Relaxed surfaces of Ti2BiAs (P63/mmc)

Miller indices refer to the conventional cell with roughly a = 3.8 Å, c = 12.8 Å. A slab's termination, or an adsorbate's site, needn't be the most stable one. Unless it was free, the lattice is the bulk crystal's, which may come from another functional.

A (10-10) slab (6 As, 6 Bi and 12 Ti atoms), relaxed in r2SCAN:
24
Lattice="3.7853 0 0 0 12.8423 0 0 0 25.6273" pbc="T T F"
Bi 1.893 3.211 7.207
Ti 0 1.548 8.713
Ti 0 4.873 8.713
As 1.893 0.036 9.433
As 1.893 6.386 9.433
Ti 0 7.558 10.665
Ti 0 11.706 10.665
Bi 0 3.211 10.893
Bi 1.893 9.632 11.448
Ti 1.893 1.275 11.8
Ti 1.893 5.146 11.8
As 0 0 12.814
As 0 6.421 12.814
Ti 1.893 7.696 13.828
Ti 1.893 11.568 13.828
Bi 1.893 3.211 14.179
Bi 0 9.632 14.735
Ti 0 1.137 14.962
Ti 0 5.284 14.962
As 1.893 6.457 16.195
As 1.893 12.807 16.195
Ti 0 7.969 16.914
Ti 0 11.294 16.914
Bi 1.893 9.632 18.421

A (10-10) slab with Cl added as an adsorbate (12 As, 12 Bi, 1 Cl and 24 Ti atoms), relaxed in r2SCAN with the first 32 atoms held:
49
Lattice="7.5707 0 0 0 12.8423 0 0 0 25.6273" pbc="T T F"
Bi 1.893 3.211 5.957
Bi 5.678 3.211 5.957
Ti 0 1.548 7.463
Ti 3.785 1.548 7.463
Ti 0 4.873 7.463
Ti 3.785 4.873 7.463
As 1.893 0.036 8.183
As 5.678 0.036 8.183
As 1.893 6.386 8.183
As 5.678 6.386 8.183
Ti 0 7.558 9.415
Ti 3.785 7.558 9.415
Ti 0 11.706 9.415
Ti 3.785 11.706 9.415
Bi 0 3.211 9.643
Bi 3.785 3.211 9.643
Bi 1.893 9.632 10.198
Bi 5.678 9.632 10.198
Ti 1.893 1.275 10.55
Ti 5.678 1.275 10.55
Ti 1.893 5.146 10.55
Ti 5.678 5.146 10.55
As 0 0 11.564
As 3.785 0 11.564
As 0 6.421 11.564
As 3.785 6.421 11.564
Ti 1.893 7.696 12.578
Ti 5.678 7.696 12.578
Ti 1.893 11.568 12.578
Ti 5.678 11.568 12.578
Bi 1.893 3.211 12.929
Bi 5.678 3.211 12.929
Bi 3.785 9.632 13.477
Bi 0 9.588 13.594
Ti 0 1.15 13.708
Ti 3.785 1.159 13.706
Ti 0 5.291 13.725
Ti 3.785 5.28 13.712
As 1.905 6.488 14.923
As 5.666 6.488 14.923
As 1.88 12.822 14.929
As 5.69 12.822 14.929
Ti 3.785 11.337 15.62
Ti 3.785 8.007 15.68
Ti 0 11.285 15.698
Ti 0 7.786 16.053
Bi 1.959 9.698 17.194
Bi 5.612 9.698 17.194
Cl 0 6.614 17.964

A (10-10) slab with Cl added as an adsorbate (12 As, 12 Bi, 1 Cl and 24 Ti atoms), relaxed in r2SCAN with the first 32 atoms held:
49
Lattice="7.5707 0 0 0 12.8423 0 0 0 25.6273" pbc="T T F"
Bi 1.893 3.211 5.957
Bi 5.678 3.211 5.957
Ti 0 1.548 7.463
Ti 3.785 1.548 7.463
Ti 0 4.873 7.463
Ti 3.785 4.873 7.463
As 1.893 0.036 8.183
As 5.678 0.036 8.183
As 1.893 6.386 8.183
As 5.678 6.386 8.183
Ti 0 7.558 9.415
Ti 3.785 7.558 9.415
Ti 0 11.706 9.415
Ti 3.785 11.706 9.415
Bi 0 3.211 9.643
Bi 3.785 3.211 9.643
Bi 1.893 9.632 10.198
Bi 5.678 9.632 10.198
Ti 1.893 1.275 10.55
Ti 5.678 1.275 10.55
Ti 1.893 5.146 10.55
Ti 5.678 5.146 10.55
As 0 0 11.564
As 3.785 0 11.564
As 0 6.421 11.564
As 3.785 6.421 11.564
Ti 1.893 7.696 12.578
Ti 5.678 7.696 12.578
Ti 1.893 11.568 12.578
Ti 5.678 11.568 12.578
Bi 1.893 3.211 12.929
Bi 5.678 3.211 12.929
Bi 0 9.632 13.482
Bi 3.785 9.632 13.475
Ti 3.785 1.148 13.719
Ti 3.785 5.273 13.719
Ti 0 1.277 13.847
Ti 0 5.144 13.847
As 1.901 6.463 14.937
As 5.669 6.463 14.937
As 1.901 12.8 14.937
As 5.669 12.8 14.937
Cl 0 3.211 15.646
Ti 0 7.967 15.659
Ti 3.785 7.982 15.665
Ti 0 11.297 15.659
Ti 3.785 11.281 15.665
Bi 1.886 9.632 17.167
Bi 5.685 9.632 17.167

A (10-10) slab (12 As, 12 Bi and 24 Ti atoms), relaxed in r2SCAN with the first 32 atoms held:
48
Lattice="7.5707 0 0 0 12.8423 0 0 0 25.6273" pbc="T T F"
Bi 1.893 3.211 5.957
Bi 5.678 3.211 5.957
Ti 0 1.548 7.463
Ti 3.785 1.548 7.463
Ti 0 4.873 7.463
Ti 3.785 4.873 7.463
As 1.893 0.036 8.183
As 5.678 0.036 8.183
As 1.893 6.386 8.183
As 5.678 6.386 8.183
Ti 0 7.558 9.415
Ti 3.785 7.558 9.415
Ti 0 11.706 9.415
Ti 3.785 11.706 9.415
Bi 0 3.211 9.643
Bi 3.785 3.211 9.643
Bi 1.893 9.632 10.198
Bi 5.678 9.632 10.198
Ti 1.893 1.275 10.55
Ti 5.678 1.275 10.55
Ti 1.893 5.146 10.55
Ti 5.678 5.146 10.55
As 0 0 11.564
As 3.785 0 11.564
As 0 6.421 11.564
As 3.785 6.421 11.564
Ti 1.893 7.696 12.578
Ti 5.678 7.696 12.578
Ti 1.893 11.568 12.578
Ti 5.678 11.568 12.578
Bi 1.893 3.211 12.929
Bi 5.678 3.211 12.929
Bi 0 9.63 13.485
Bi 3.785 9.631 13.483
Ti 0 1.138 13.712
Ti 3.785 1.137 13.713
Ti 0 5.285 13.713
Ti 3.785 5.285 13.713
As 1.892 6.459 14.943
As 5.678 6.459 14.943
As 1.893 12.807 14.943
As 5.678 12.807 14.943
Ti 0 7.971 15.664
Ti 3.785 7.97 15.662
Ti 0 11.296 15.661
Ti 3.785 11.295 15.662
Bi 1.893 9.635 17.169
Bi 5.678 9.635 17.169
